Relaxed surfaces of Y4S3 (Cmmm)

Miller indices refer to the conventional cell with roughly a = 7.7 Å, b = 10.8 Å, c = 3.8 Å. A slab's termination, or an adsorbate's site, needn't be the most stable one. Unless it was free, the lattice is the bulk crystal's, which may come from another functional.

A (010) slab with S2Y2 beyond the crystal's formula (S8Y10), relaxed in r2SCAN:
18
Lattice="3.8798 0 0 0 7.7248 0 0 0 26.2427" pbc="T T F"
S 0 1.926 7.517
S 0 5.798 7.517
Y 1.94 3.862 7.853
Y 1.94 0 8.099
Y 0 1.953 10.376
Y 0 5.772 10.376
S 1.94 3.862 10.478
Y 1.94 0 13.085
S 0 1.931 13.121
S 0 5.794 13.121
Y 1.94 3.862 13.157
S 1.94 0 15.765
Y 0 1.91 15.866
Y 0 5.815 15.866
Y 1.94 3.862 18.144
Y 1.94 0 18.39
S 0 1.936 18.725
S 0 5.789 18.725

A (010) slab with SY2 beyond the crystal's formula (S7Y10), relaxed in r2SCAN:
17
Lattice="3.8798 0 0 0 7.7248 0 0 0 26.2211" pbc="T T F"
S 1.94 3.862 7.464
Y 0 1.941 7.765
Y 0 5.784 7.765
Y 1.94 0 10.344
Y 1.94 3.862 10.286
S 0 1.94 10.414
S 0 5.784 10.414
S 1.94 0 13.111
Y 0 1.95 13.111
Y 0 5.775 13.111
S 0 1.94 15.807
S 0 5.784 15.807
Y 1.94 0 15.877
Y 1.94 3.862 15.935
Y 0 1.941 18.456
Y 0 5.784 18.456
S 1.94 3.862 18.757
